Relaxed crystal structures

BiGaTe2 (R3m), relaxed in r2SCAN+rVV10:
{"group": "R3m", "cell": {"a": 4.349, "c": 23.923}, "sites": [["Ga", "3a", 0, 0, 0], ["Bi", "3a", 0, 0, 0.1793], ["Te", "3a", 0, 0, 0.598], ["Te", "3a", 0, 0, 0.7722]]}

GaSbTe2 (R3m), relaxed in r2SCAN+rVV10:
{"group": "R3m", "cell": {"a": 4.266, "c": 23.688}, "sites": [["Ga", "3a", 0, 0, 0], ["Sb", "3a", 0, 0, 0.1798], ["Te", "3a", 0, 0, 0.5974], ["Te", "3a", 0, 0, 0.7741]]}

InAsTe2 (R3m), relaxed in r2SCAN+rVV10:
{"group": "R3m", "cell": {"a": 4.143, "c": 23.359}, "sites": [["In", "3a", 0, 0, 0], ["As", "3a", 0, 0, 0.1701], ["Te", "3a", 0, 0, 0.5762], ["Te", "3a", 0, 0, 0.7658]]}

BiInTe2 (R3m), relaxed in r2SCAN+rVV10:
{"group": "R3m", "cell": {"a": 4.413, "c": 24.324}, "sites": [["In", "3a", 0, 0, 0], ["Bi", "3a", 0, 0, 0.1724], ["Te", "3a", 0, 0, 0.5845], ["Te", "3a", 0, 0, 0.7649]]}

BiInTe2 (R3m), relaxed in PBEsol:
{"group": "R3m", "cell": {"a": 4.383, "c": 23.904}, "sites": [["In", "3a", 0, 0, 0], ["Bi", "3a", 0, 0, 0.1693], ["Te", "3a", 0, 0, 0.5809], ["Te", "3a", 0, 0, 0.7583]]}
